Relaxed point defects in TlAlF4 (P4/mmm)

Each is one defect in a periodic cell, named by the atoms that it adds and removes. Nearby atoms may have rearranged, and its site needn't be the most stable one. Unless it was free, the lattice is the bulk crystal's, which may come from another functional.

One interstitial He atom (Al4F16HeTl4), relaxed in r2SCAN with the lattice free:
25
Lattice="7.2564 0 0.0065 -3.6227 -3.6305 6.5459 0.011 -14.522 13.0982" pbc="T T T"
F 3.684 -2.036 3.31
F 1.681 -3.631 3.379
F 5.688 -3.631 3.371
F 1.861 -5.546 5.044
F 5.507 -5.536 5.048
Tl 3.673 -3.631 5.776
Tl 3.688 -7.261 6.768
F -1.728 -5.525 8.047
F 1.853 -5.516 8.049
F 3.69 -9.246 9.836
Al -1.761 -9.082 9.814
Al 1.884 -9.082 9.817
F 0.061 -8.855 9.856
F 1.884 -12.617 11.594
F 5.495 -12.607 11.596
Tl 3.693 -10.892 12.958
Tl 3.681 -14.522 13.435
F -1.77 -12.636 14.595
F 1.906 -12.627 14.599
He 0.077 -14.522 14.843
F -1.971 -14.522 16.275
F 2.107 -14.522 16.267
Al -1.738 -16.331 16.363
Al 1.873 -16.331 16.367
F 0.068 -16.167 16.382

One F vacancy (Al8F31Tl8, charge +1), loosely relaxed in r2SCAN:
47
Lattice="0 7.2908 -6.3169 7.2908 0 -6.3169 -7.2908 0 -6.3169" pbc="T T T"
F 0.003 5.455 -15.805
Al 1.823 5.498 -15.808
F 1.828 5.659 -14.054
F -1.822 5.472 -14.036
Tl -0.098 3.738 -12.825
Tl -3.549 7.209 -12.831
Tl -3.66 3.643 -12.448
F -1.872 1.818 -11.253
F -1.823 5.461 -11.273
F 1.82 5.516 -11.253
F 5.47 5.463 -11.27
F -5.476 5.405 -11.25
F 1.809 0.087 -9.67
F 0.089 1.834 -9.661
F 3.557 1.807 -9.671
F 1.836 3.553 -9.668
F -1.797 0 -9.496
Al -1.789 1.82 -9.492
Al 5.436 1.821 -9.492
F -1.826 3.64 -9.494
F 5.444 3.641 -9.49
F 0.003 5.446 -9.496
Al 1.823 5.434 -9.493
F -3.647 5.484 -9.5
Al -1.822 5.466 -9.502
F 3.643 5.477 -9.498
Al 5.469 5.466 -9.499
Al -5.467 1.821 -9.351
F -3.631 1.804 -9.341
Al 1.824 1.82 -9.264
F -5.452 3.657 -9.331
F 1.808 7.275 -9.339
F -1.643 1.823 -7.736
F 5.286 1.818 -7.736
F 1.828 5.283 -7.74
F -1.822 5.472 -7.723
F -5.461 1.821 -7.569
F 1.825 1.819 -7.567
Tl -3.562 3.747 -6.509
Tl -0.094 7.207 -6.51
Tl 0.008 0.01 -6.131
Tl 3.638 0.012 -6.127
Tl -0.003 3.645 -6.145
F -1.765 1.823 -4.935
F 1.819 1.822 -4.802
F -1.818 0.001 -3.184
F -0.014 1.834 -3.014

One F vacancy (Al8F31Tl8, charge -1), loosely relaxed in r2SCAN:
47
Lattice="0 7.2908 -6.3169 7.2908 0 -6.3169 -7.2908 0 -6.3169" pbc="T T T"
F 0.002 5.209 -15.76
F -1.553 7.281 -15.771
F 1.571 7.269 -15.795
F -1.828 5.462 -14.047
F 1.907 5.451 -14.037
Tl -3.423 3.999 -12.681
Tl -0.38 7.082 -12.694
Tl 3.741 3.767 -12.587
Tl 7.169 7.205 -12.588
Tl 0.379 3.275 -12.298
F -1.83 1.755 -11.24
F -5.533 5.432 -11.234
F -1.788 5.442 -11.239
F 1.856 5.502 -11.243
F 5.492 5.457 -11.239
Al 1.83 1.814 -9.589
F 3.674 1.546 -9.482
F -3.65 1.55 -9.51
Al -1.843 1.813 -9.481
F -0.011 2.083 -9.492
F -5.2 3.629 -9.5
F -2.087 3.641 -9.515
F 2.09 3.648 -9.529
F 5.212 3.64 -9.452
F 0.007 5.197 -9.493
Al -5.467 5.439 -9.47
Al -1.815 5.459 -9.48
Al 1.833 5.481 -9.484
Al 5.476 5.458 -9.482
F -3.638 5.719 -9.545
F 3.658 5.709 -9.482
F -1.545 7.279 -9.525
F 1.832 1.84 -7.804
F -5.445 1.832 -7.749
F 5.486 1.759 -7.713
F -1.834 1.872 -7.726
F 1.8 5.439 -7.728
F -1.838 5.469 -7.724
Tl 3.427 0.2 -6.385
Tl 0.186 3.476 -6.397
Tl -4.095 0.429 -5.901
F 1.805 1.808 -4.947
F -1.79 1.872 -4.911
F 1.57 0.001 -3.158
Al 1.829 1.815 -3.185
F 0.017 2.079 -3.16
Al -1.789 1.821 -3.147

One Tl vacancy (Al8F32Tl7, charge -1), loosely relaxed in r2SCAN:
47
Lattice="0 7.2908 -6.3169 7.2908 0 -6.3169 -7.2908 0 -6.3169" pbc="T T T"
F 0.005 5.448 -15.816
Al -1.817 5.469 -15.795
F -1.808 7.29 -15.836
F 1.816 7.289 -15.85
F -1.83 5.477 -14.039
F 1.844 5.491 -14.038
Tl -0.016 3.373 -12.646
Tl 3.625 3.656 -12.645
Tl -3.93 7.283 -12.631
Tl 3.925 7.286 -12.635
F -1.847 1.852 -11.251
F 1.839 1.852 -11.261
F -5.455 5.422 -11.252
F 5.46 5.438 -11.254
F -1.796 5.465 -11.242
F 1.802 5.464 -11.245
F -3.642 1.803 -9.485
Al -1.817 1.819 -9.476
F 0.004 1.839 -9.511
Al 1.825 1.819 -9.484
F 3.65 1.804 -9.503
F -5.446 3.644 -9.467
F -1.832 3.644 -9.473
F 1.841 3.643 -9.481
F 5.458 3.644 -9.487
Al -5.464 5.469 -9.478
F -3.64 5.485 -9.502
Al -1.816 5.469 -9.485
Al 1.826 5.468 -9.489
F 3.65 5.484 -9.505
F -1.805 7.29 -9.45
F 1.815 7.289 -9.456
F 0.005 5.448 -9.43
F -5.43 1.843 -7.71
F -1.815 1.814 -7.719
F 1.836 1.809 -7.728
F 5.43 1.852 -7.716
F -1.857 5.45 -7.71
F 1.871 5.446 -7.715
Tl -0.012 0.004 -6.33
Tl 3.625 3.643 -6.325
Tl -0.013 3.921 -6.335
F -1.801 1.811 -4.93
F 1.813 1.822 -4.926
Al -1.817 1.82 -3.174
Al 1.824 1.819 -3.169
F 0.004 1.842 -3.12

One interstitial F atom (Al8F33Tl8, charge -1), loosely relaxed in r2SCAN:
49
Lattice="0 7.2908 -6.3169 7.2908 0 -6.3169 -7.2908 0 -6.3169" pbc="T T T"
F 0.01 5.469 -15.85
F -1.738 5.266 -14.085
F 1.821 5.521 -13.987
Tl -3.539 7.278 -12.876
Tl 3.672 7.276 -12.714
Tl 0.009 3.614 -12.63
Tl -3.662 3.685 -12.634
F -5.471 7.281 -11.743
F -1.882 1.674 -11.261
F -1.756 5.611 -11.265
F 5.41 5.617 -11.265
F 1.823 5.29 -11.2
F 1.817 2.374 -11.143
F -5.465 4.905 -11.137
F -1.839 3.646 -9.723
F 5.453 3.647 -9.731
Al -1.81 1.827 -9.511
F 0.009 1.824 -9.525
Al 1.824 1.842 -9.466
F 3.636 1.793 -9.547
Al -5.468 5.448 -9.463
F -3.655 5.5 -9.538
Al -1.836 5.466 -9.515
Al 5.482 5.465 -9.515
F 1.809 0.001 -9.367
Al -5.467 1.82 -9.446
F -3.635 1.795 -9.439
F -0.01 5.464 -9.437
Al 1.823 5.471 -9.45
F 3.656 5.498 -9.44
F -1.788 0 -9.317
F -5.45 3.598 -9.116
F 1.841 3.693 -9.126
F -1.745 2.025 -7.762
F 5.374 2.029 -7.77
F -1.91 5.275 -7.766
F -5.46 1.609 -7.693
F 1.832 1.782 -7.672
F 1.822 5.681 -7.698
Tl -0.031 0.019 -6.405
Tl -3.664 3.603 -6.318
Tl 0.009 3.702 -6.313
F -1.754 1.674 -4.95
F 1.819 2 -4.879
F 1.806 0.001 -3.351
Al -1.836 1.829 -3.2
F -0.01 1.825 -3.112
F -1.83 0.002 -3.007
Tl -0.107 0.008 -0.249

One interstitial Al atom (Al9F32Tl8, charge +3), relaxed in r2SCAN:
49
Lattice="0 7.2908 -6.3169 7.2908 0 -6.3169 -7.2908 0 -6.3169" pbc="T T T"
Al -1.819 5.366 -15.649
Al 1.853 5.373 -15.646
F 0.014 5.131 -15.362
F -2.084 5.27 -13.959
F 2.113 5.264 -13.955
Tl 0.036 3.64 -12.754
Tl -3.621 3.703 -12.502
Tl 3.685 3.707 -12.508
Tl 0.015 7.232 -12.545
F -1.732 5.689 -11.286
F 1.763 5.692 -11.286
F -1.211 1.318 -10.969
F 1.25 1.312 -10.968
F -6.047 6.025 -10.964
F 6.077 6.029 -10.963
Al 0.017 0.032 -10.474
F -5.28 3.68 -9.826
F -1.98 3.664 -9.822
F 2.018 3.662 -9.83
F 5.314 3.678 -9.831
F -3.522 1.615 -9.733
F 3.561 1.61 -9.747
F -3.735 5.732 -9.733
F 3.77 5.73 -9.735
Al -1.853 5.493 -9.558
Al 1.89 5.492 -9.559
Al -5.409 1.845 -9.541
F 0.018 5.376 -9.398
Al -1.816 1.973 -9.327
Al 1.859 1.974 -9.331
F -1.274 0.035 -9.047
F 1.32 0.024 -9.046
F 0.023 2.208 -9.046
F -5.244 2.09 -7.809
F 5.277 2.09 -7.815
F -1.991 5.279 -7.818
F 2.028 5.271 -7.821
F -2.076 2.082 -7.636
F 2.128 2.081 -7.641
Tl 0.021 7.194 -7.284
Tl -3.591 0.059 -6.305
Tl 3.618 0.059 -6.307
Tl 0.038 3.506 -6.306
F -1.691 1.643 -4.959
F 1.732 1.642 -4.955
Al -1.843 1.843 -3.228
F -1.701 0.025 -2.972
F 1.743 0.026 -2.966
F 0.019 1.984 -3.039

One interstitial Tl atom (Al8F32Tl9, charge +3), loosely relaxed in r2SCAN:
49
Lattice="0 7.2908 -6.3169 7.2908 0 -6.3169 -7.2908 0 -6.3169" pbc="T T T"
Al -1.823 5.466 -15.782
F 0.002 5.469 -15.772
F -1.832 5.627 -13.993
F 1.832 5.689 -14.025
Tl 0 3.703 -12.674
Tl 3.648 3.703 -12.675
F -1.801 1.859 -11.266
F 1.809 1.968 -11.274
F -5.469 5.318 -11.275
F -1.833 5.428 -11.27
F 5.495 5.426 -11.267
F 1.814 5.591 -11.238
F 1.821 0.001 -9.753
F -1.812 0.001 -9.605
Al -5.471 1.828 -9.456
F -3.645 1.825 -9.475
Al -1.826 1.826 -9.463
F -0.002 1.822 -9.452
Al 1.821 1.834 -9.48
F 3.643 1.821 -9.474
Al 5.468 1.827 -9.463
Al -5.466 5.459 -9.481
F -3.644 5.471 -9.471
Al -1.819 5.466 -9.466
F -0.001 5.466 -9.462
Al 1.824 5.465 -9.457
F 3.65 5.469 -9.483
F -5.466 3.646 -9.412
F -1.825 3.646 -9.362
F 1.824 3.647 -9.415
F 5.466 3.647 -9.354
F 1.831 1.605 -7.708
F -1.838 1.671 -7.674
F 5.463 1.664 -7.675
F -5.471 1.878 -7.653
F 1.84 5.419 -7.654
F -1.821 5.625 -7.678
Tl -0.005 3.586 -6.359
Tl 3.639 3.584 -6.36
Tl -5.464 0 -6.26
Tl 0.262 0.002 -6.319
Tl 3.385 0.002 -6.259
Tl -2.754 0.002 -6.187
Tl 6.404 0 -6.207
F 1.816 1.702 -4.92
F -1.838 1.867 -4.949
F -1.831 0.001 -3.293
F -0.005 1.828 -3.147
F 1.822 0.001 -2.973

One interstitial Tl atom (Al8F32Tl9, charge +1), loosely relaxed in r2SCAN:
49
Lattice="0 7.2908 -6.3169 7.2908 0 -6.3169 -7.2908 0 -6.3169" pbc="T T T"
Al -1.826 5.463 -15.675
F 0.03 5.525 -15.579
Al 1.887 5.452 -15.649
F -1.871 5.439 -13.922
F 1.912 5.494 -13.899
Tl 3.509 3.567 -12.597
Tl -0.144 3.696 -12.592
Tl -3.549 7.24 -12.581
Tl 3.776 7.227 -12.572
F -1.845 5.446 -11.264
F 1.872 5.402 -11.264
Tl 0.084 0.055 -11.198
F -1.786 1.851 -11.118
F 1.855 1.916 -11.089
F -5.447 5.439 -11.106
F 5.519 5.501 -11.136
F 0.025 5.502 -9.559
Al -5.409 1.883 -9.518
F -3.622 1.904 -9.454
Al 5.457 1.892 -9.513
F 5.561 3.68 -9.466
F 3.681 5.446 -9.482
Al -1.836 5.451 -9.512
Al 1.892 5.459 -9.515
F 3.675 1.929 -9.4
F -5.497 3.665 -9.372
F -1.742 3.666 -9.434
F -3.62 5.422 -9.432
F -1.863 0.026 -9.299
F 1.94 0.03 -9.323
F 0.032 1.829 -9.255
Al -1.834 1.882 -9.343
Al 1.892 1.895 -9.312
F 1.81 3.681 -9.339
F -5.413 1.818 -7.741
F 5.505 1.894 -7.738
F -1.816 5.471 -7.731
F 1.906 5.551 -7.741
F 1.901 1.848 -7.562
F -1.864 1.898 -7.592
Tl 0.13 0.056 -6.252
Tl 3.533 3.625 -6.273
Tl -0.147 3.702 -6.272
F 1.875 1.925 -4.951
F -1.861 1.876 -4.947
F 1.903 0.027 -3.29
F 0.024 1.824 -3.26
F -1.883 0.024 -3.223
Tl 0.031 0.03 -1.334

One interstitial Tl atom (Al8F32Tl9, charge +2, atomic moments summing to 0.9 μB), loosely relaxed in r2SCAN:
49
Lattice="0 7.2908 -6.3169 7.2908 0 -6.3169 -7.2908 0 -6.3169" pbc="T T T"
Al -1.839 5.447 -15.654
Al 1.89 5.439 -15.639
F 0.027 5.732 -15.543
F -1.922 5.491 -13.915
F 1.969 5.541 -13.903
Tl -3.74 3.701 -12.584
Tl -0.092 3.736 -12.647
Tl 3.551 3.655 -12.592
F 1.811 5.336 -11.263
F -1.795 5.38 -11.26
Tl 0.069 0.016 -11.191
F -1.67 1.841 -11.109
F 1.728 1.89 -11.094
F -5.561 5.439 -11.096
F 5.617 5.487 -11.109
Al -5.396 1.882 -9.528
Al 5.449 1.883 -9.519
F -3.614 2.106 -9.523
F 3.668 2.11 -9.49
F -3.624 5.225 -9.488
F 3.677 5.23 -9.521
Al -1.843 5.454 -9.519
Al 1.894 5.454 -9.528
F 0.025 5.728 -9.497
F -2.013 0.023 -9.394
F 2.057 0.022 -9.439
F -1.547 3.673 -9.356
F 5.745 3.663 -9.354
Al -1.839 1.888 -9.336
Al 1.892 1.896 -9.32
F -5.681 3.657 -9.294
F 1.615 3.679 -9.291
F 0.028 1.609 -9.222
F -5.402 1.692 -7.757
F 1.888 5.655 -7.758
F 5.481 1.739 -7.744
F -1.81 5.605 -7.746
F 1.974 1.799 -7.584
F -1.924 1.852 -7.596
Tl 0.1 0.02 -6.259
Tl -0.095 3.611 -6.332
Tl -3.498 0.026 -6.201
Tl 3.67 0.021 -6.192
F -1.788 1.954 -4.943
F 1.811 1.993 -4.946
F -2.015 0.024 -3.283
F 2.06 0.022 -3.336
F 0.026 1.6 -3.178
Tl 0.041 0.021 -1.288

F in place of one Tl atom (Al8F33Tl7, charge +2), relaxed in r2SCAN:
48
Lattice="0 7.2908 -6.3169 7.2908 0 -6.3169 -7.2908 0 -6.3169" pbc="T T T"
F -0.004 5.597 -16.214
F -1.587 5.583 -14.092
F 1.587 5.581 -14.104
Tl -3.49 7.069 -12.755
Tl 3.406 7.077 -12.754
Tl 0.002 2.194 -12.556
Tl -0.039 7.265 -12.518
F -1.783 2.027 -11.32
F 1.801 2.065 -11.322
F -5.367 5.34 -11.344
F 5.355 5.354 -11.338
F -1.988 5.564 -11.195
F 1.969 5.575 -11.184
F -1.977 0.013 -9.706
F 1.983 0.011 -9.73
F 0.003 1.683 -9.67
F -5.58 3.661 -9.593
F 5.581 3.666 -9.562
F -0.005 5.639 -9.565
Al 1.82 1.83 -9.46
Al -5.438 5.476 -9.486
Al -1.804 5.486 -9.469
Al 1.794 5.48 -9.455
Al 5.436 5.48 -9.47
Al -1.812 1.833 -9.449
F -3.641 1.969 -9.382
F 3.647 1.971 -9.379
F -1.69 3.654 -9.439
F 1.693 3.65 -9.444
F -3.633 5.36 -9.265
F 3.63 5.363 -9.258
F -1.73 1.701 -7.72
F 1.737 1.679 -7.732
F -5.63 2.146 -7.66
F 5.644 2.081 -7.653
F -1.589 5.328 -7.605
F 1.566 5.261 -7.607
F -7.005 0.11 -6.388
Tl -3.423 3.386 -6.421
Tl 3.407 3.364 -6.416
Tl -0.018 5.353 -6.076
F -1.934 1.702 -4.922
F 1.938 1.659 -4.91
F 0.002 1.7 -3.203
Al -1.812 1.831 -3.189
Al 1.816 1.826 -3.18
F -1.946 0.023 -2.902
F 1.946 0.017 -2.859

F in place of one Tl atom (Al8F33Tl7, charge -2), relaxed in r2SCAN:
48
Lattice="0 7.2908 -6.3169 7.2908 0 -6.3169 -7.2908 0 -6.3169" pbc="T T T"
F 0.001 5.232 -15.818
Al -1.816 5.474 -15.756
F -1.576 7.289 -15.707
F 1.885 5.492 -14.093
F -1.781 5.422 -14.008
Tl -0.101 7.231 -12.662
Tl 3.873 7.284 -12.66
Tl -0.006 2.758 -12.632
Tl 3.669 3.642 -12.607
Tl -3.428 3.838 -12.605
F -5.497 5.375 -11.274
F -1.765 5.514 -11.271
F -1.946 1.718 -11.243
F 1.994 1.968 -11.225
F 5.395 5.481 -11.195
F 1.855 5.58 -11.188
F 1.612 0.004 -9.588
F 0.007 2.046 -9.61
F -5.228 3.644 -9.584
F -2.052 3.642 -9.611
F -3.641 5.697 -9.591
F -3.639 1.568 -9.493
F 3.655 1.565 -9.489
Al -5.458 1.824 -9.479
Al -1.822 1.809 -9.491
Al 1.838 1.828 -9.482
F 5.23 3.642 -9.464
F 2.072 3.653 -9.488
Al -5.469 5.465 -9.517
Al -1.814 5.474 -9.522
F -1.58 7.286 -9.46
F 0.002 5.233 -9.449
Al 1.821 5.471 -9.448
F 3.649 5.703 -9.387
F -1.771 1.951 -7.752
F -1.915 5.391 -7.768
F 1.766 1.799 -7.747
F 5.315 1.823 -7.72
F -5.275 2.063 -7.747
F 1.818 5.295 -7.696
Tl -4.513 0.013 -6.363
F -6.89 0.372 -6.382
Tl -0.031 4.015 -6.309
F 1.741 1.689 -4.893
F -1.732 1.844 -4.899
Al -1.82 1.808 -3.156
F 1.616 0.005 -2.962
F 0.006 2.053 -3.016

F in place of one Tl atom (Al8F33Tl7, charge +1, atomic moments summing to 0.8 μB), relaxed in r2SCAN:
48
Lattice="0 7.2908 -6.3169 7.2908 0 -6.3169 -7.2908 0 -6.3169" pbc="T T T"
F -0.001 5.609 -16.165
F 2 7.255 -15.958
F -1.994 7.256 -15.945
F -1.596 5.505 -14.068
F 1.605 5.499 -14.076
Tl 3.463 7.143 -12.754
Tl -3.51 7.148 -12.747
F 0.103 0.374 -12.613
Tl 0.006 2.627 -12.544
F -1.916 1.931 -11.275
F 1.946 1.959 -11.269
F -5.384 5.385 -11.334
F 5.375 5.386 -11.327
F -2.005 5.532 -11.22
F 1.997 5.532 -11.212
F 0.007 1.655 -9.672
F -5.603 3.645 -9.615
F 5.605 3.647 -9.589
F -0.001 5.63 -9.621
Al -1.815 1.806 -9.484
Al 1.826 1.806 -9.482
F -1.663 3.643 -9.454
Al -5.446 5.443 -9.467
Al 5.446 5.445 -9.455
Al -1.803 5.456 -9.493
Al 1.8 5.455 -9.482
F -3.638 1.962 -9.372
F 1.669 3.642 -9.442
F 3.648 1.961 -9.348
F -3.634 5.301 -9.276
F 3.634 5.305 -9.266
F -1.969 7.266 -9.265
F 1.97 7.265 -9.243
F -1.728 1.698 -7.739
F 1.733 1.682 -7.739
F -5.528 2.041 -7.705
F 5.557 2.007 -7.698
F -1.568 5.347 -7.634
F 1.554 5.332 -7.63
Tl -3.474 3.401 -6.411
Tl 3.477 3.388 -6.405
Tl -0.022 0.006 -6.234
Tl -0.012 5.615 -6.096
F 1.957 1.639 -4.907
F -1.956 1.663 -4.906
F 0.005 1.66 -3.221
Al -1.817 1.802 -3.163
Al 1.825 1.801 -3.167

F in place of one Tl atom (Al8F33Tl7, charge -1, atomic moments summing to 0.8 μB), relaxed in r2SCAN:
48
Lattice="0 7.2908 -6.3169 7.2908 0 -6.3169 -7.2908 0 -6.3169" pbc="T T T"
F 0.006 5.273 -15.818
Al -1.816 5.483 -15.783
F 1.876 5.483 -14.069
F -1.803 5.39 -14.027
Tl -0.154 7.164 -12.671
Tl -4.29 7.269 -12.676
Tl 3.694 7.256 -12.658
Tl -0.031 2.32 -12.648
Tl 3.722 3.706 -12.593
Tl -3.517 3.827 -12.591
F -5.466 5.442 -11.266
F -1.781 5.503 -11.254
F -1.875 1.747 -11.235
F 1.896 1.941 -11.241
F 5.41 5.515 -11.22
F 1.841 5.586 -11.21
F 0.008 2.05 -9.569
F -2.028 3.645 -9.577
F -5.245 3.659 -9.583
F -3.641 5.7 -9.555
F 1.634 0.035 -9.54
F -3.636 1.618 -9.481
F 3.654 1.616 -9.506
Al -5.456 1.847 -9.5
Al 1.837 1.855 -9.456
F 5.251 3.645 -9.529
F 2.051 3.669 -9.51
Al -5.467 5.487 -9.502
Al -1.814 5.484 -9.496
Al 1.823 5.493 -9.461
F -1.603 0.017 -9.384
Al -1.819 1.829 -9.444
F 0.007 5.277 -9.442
F 3.65 5.709 -9.43
F -1.782 1.938 -7.707
F 1.805 1.861 -7.718
F 5.377 1.88 -7.728
F -5.359 2.057 -7.725
F 1.86 5.344 -7.701
F -1.908 5.403 -7.744
F -6.904 0.245 -6.414
Tl 0.002 3.944 -6.31
F 1.771 1.73 -4.918
F -1.743 1.811 -4.94
Al -1.819 1.825 -3.201
F -1.608 0.017 -3.125
F 1.639 0.035 -2.984
F 0.006 2.051 -3.045

Al in place of one F atom (Al9F31Tl8, charge +2), loosely relaxed in r2SCAN:
48
Lattice="0 7.2908 -6.3169 7.2908 0 -6.3169 -7.2908 0 -6.3169" pbc="T T T"
F -0.003 5.469 -15.826
Al 1.824 5.475 -15.794
F -1.821 7.287 -15.824
F -1.82 5.469 -14.044
F 1.81 5.516 -14.028
Tl -0.273 3.916 -12.66
Tl -3.372 7.019 -12.662
Al 1.824 1.822 -12.267
F -1.823 5.466 -11.251
F 5.468 5.468 -11.304
F -1.832 1.837 -11.247
F -5.452 5.459 -11.247
F 1.804 5.47 -11.247
F 1.824 0.054 -9.53
Al -1.816 1.823 -9.477
F 0.053 1.824 -9.529
F 3.591 1.822 -9.533
Al 5.461 1.822 -9.478
F 1.821 3.591 -9.527
F 5.466 3.649 -9.511
F -1.819 3.652 -9.458
F -3.639 5.471 -9.46
Al -1.823 5.468 -9.461
F -0.006 5.466 -9.458
Al 1.822 5.462 -9.477
F 3.649 5.467 -9.509
Al 5.468 5.468 -9.51
F -1.826 7.284 -9.458
F -3.662 1.823 -9.441
F -5.467 3.629 -9.44
Al 1.822 1.822 -9.271
F -5.466 1.827 -7.682
F -1.778 1.81 -7.71
F 5.423 1.84 -7.711
F 1.839 5.426 -7.71
F -1.823 5.47 -7.657
F 1.822 1.822 -7.555
Tl -3.388 3.904 -6.402
Tl -0.259 7.035 -6.402
Tl 0.041 0.042 -6.268
Tl 3.602 3.605 -6.267
Tl 3.578 0.066 -6.18
Tl 0.065 3.58 -6.182
F 1.822 1.822 -4.97
F -1.814 1.801 -4.931
Al 1.823 1.823 -3.222
F 1.823 0.017 -3.126
F 0.017 1.823 -3.124

Al in place of one F atom (Al9F31Tl8, charge +3, atomic moments summing to 0.6 μB), loosely relaxed in r2SCAN:
48
Lattice="0 7.2908 -6.3169 7.2908 0 -6.3169 -7.2908 0 -6.3169" pbc="T T T"
F -0.007 5.474 -15.812
F -1.816 7.283 -15.809
F -1.823 5.468 -13.982
F 1.816 5.521 -14.033
Tl -0.273 3.917 -12.585
Tl -3.374 7.018 -12.585
Tl 7.018 7.03 -12.638
Al 1.822 1.822 -12.385
F -1.803 1.832 -11.256
F 1.809 5.44 -11.257
F -5.456 5.488 -11.257
F -1.823 5.466 -11.273
F 5.468 5.467 -11.297
F 1.823 0.083 -9.575
F 0.082 1.824 -9.575
F 3.563 1.823 -9.578
F 1.822 3.563 -9.571
F -3.662 1.823 -9.476
Al -1.817 1.823 -9.48
F -5.467 3.629 -9.474
F -1.814 3.654 -9.467
F 5.462 3.652 -9.495
Al -5.467 5.474 -9.481
F -3.636 5.477 -9.47
Al -1.822 5.468 -9.451
F -0.009 5.461 -9.467
Al 1.822 5.462 -9.481
F 3.653 5.462 -9.497
Al 5.468 5.468 -9.479
F -1.83 7.281 -9.468
Al 1.823 1.823 -9.183
F -5.464 1.828 -7.742
F -1.771 1.816 -7.714
F 5.416 1.832 -7.715
F 1.834 5.419 -7.716
F -1.824 5.47 -7.633
F 1.822 1.821 -7.493
Tl -3.378 3.911 -6.322
Tl 0.046 0.051 -6.244
Tl 3.582 0.055 -6.163
Tl 0.059 3.592 -6.166
Tl 3.595 3.596 -6.244
F 1.822 1.823 -5.019
F -1.843 1.807 -4.94
Al 1.823 1.823 -3.283
F 1.824 0.017 -3.161
Al -1.828 1.822 -3.164
F 0.017 1.823 -3.158

Al in place of one F atom (Al9F31Tl8, charge +1, atomic moments summing to 0.4 μB), loosely relaxed in r2SCAN:
48
Lattice="0 7.2908 -6.3169 7.2908 0 -6.3169 -7.2908 0 -6.3169" pbc="T T T"
F 0.005 5.477 -15.919
F -1.821 5.467 -14.15
F 1.76 5.517 -14.032
Tl -3.562 3.724 -12.671
Tl 7.043 7.089 -12.651
Tl -0.086 7.214 -12.672
Tl -0.215 3.868 -12.587
Tl -3.428 7.068 -12.582
Al 1.82 1.827 -12.265
F 5.467 5.467 -11.356
F -1.844 1.901 -11.241
F -5.384 5.44 -11.24
F 1.737 5.485 -11.242
F -1.825 5.465 -11.132
F -1.812 0.004 -9.598
F 5.46 3.64 -9.604
F 3.642 5.459 -9.605
Al 5.469 5.467 -9.57
F 1.823 0.042 -9.52
F -3.661 1.82 -9.451
Al -1.825 1.824 -9.476
F 0.041 1.823 -9.515
F 3.604 1.822 -9.52
F 1.822 3.602 -9.518
Al -5.466 5.466 -9.477
Al 1.821 5.469 -9.477
F -5.47 3.63 -9.443
F -1.82 3.646 -9.368
F -3.644 5.471 -9.366
Al -1.823 5.467 -9.382
F -0.001 5.463 -9.367
F -1.824 7.289 -9.365
Al 1.823 1.822 -9.32
F -5.46 1.823 -7.711
F -1.785 1.76 -7.714
F 5.427 1.891 -7.714
F 1.893 5.427 -7.716
F 1.823 1.822 -7.596
F -1.822 5.47 -7.592
Tl -3.41 3.86 -6.334
Tl 3.5 0.122 -6.219
Tl 0.139 3.531 -6.223
F 1.819 1.824 -4.965
F -1.797 1.733 -4.925
Al -1.82 1.82 -3.16
Al 1.823 1.823 -3.219
F 1.825 0.015 -3.134
F 0.016 1.825 -3.125

Al in place of one Tl atom (Al9F32Tl7, charge +2), loosely relaxed in r2SCAN:
48
Lattice="0 7.2908 -6.3169 7.2908 0 -6.3169 -7.2908 0 -6.3169" pbc="T T T"
F -0.003 5.415 -15.959
F 1.866 7.27 -15.837
Al -1.784 5.479 -15.736
F -1.766 7.276 -15.565
F -1.823 5.366 -13.99
F 1.671 5.494 -14.037
Tl 0.265 3.564 -12.632
Tl -3.516 3.777 -12.634
Tl -4.035 7.277 -12.635
Tl 2.727 7.285 -12.634
Al 5.442 7.27 -12.633
F -1.713 1.257 -11.399
F 5.579 5.992 -11.401
F -1.821 5.362 -11.278
F 2.039 1.863 -11.239
F -5.254 5.386 -11.238
F 1.674 5.493 -11.232
F -3.572 1.794 -9.713
F -0.002 1.839 -9.653
F 3.726 5.458 -9.7
F -1.766 7.274 -9.699
Al -5.438 1.806 -9.458
Al 1.853 1.805 -9.492
F -5.423 3.625 -9.479
F -1.809 3.626 -9.504
F 1.872 3.625 -9.474
Al -5.435 5.444 -9.49
Al 1.857 5.444 -9.461
Al -1.784 5.477 -9.531
Al -1.787 1.781 -9.439
F 5.483 3.626 -9.45
F 1.867 7.27 -9.428
F -0.002 5.411 -9.312
F 3.72 1.793 -9.237
F -3.565 5.456 -9.249
F 1.652 1.756 -7.72
F -5.251 1.87 -7.711
F -1.827 1.92 -7.693
F 2.034 5.389 -7.713
F -1.712 5.994 -7.551
F 5.578 1.26 -7.547
Tl -0.578 0.009 -6.317
Tl -3.529 3.485 -6.315
Tl 0.277 3.732 -6.317
F 1.652 1.753 -4.912
F -1.823 1.911 -4.941
Al -1.787 1.78 -3.195
F -0.002 1.835 -2.98
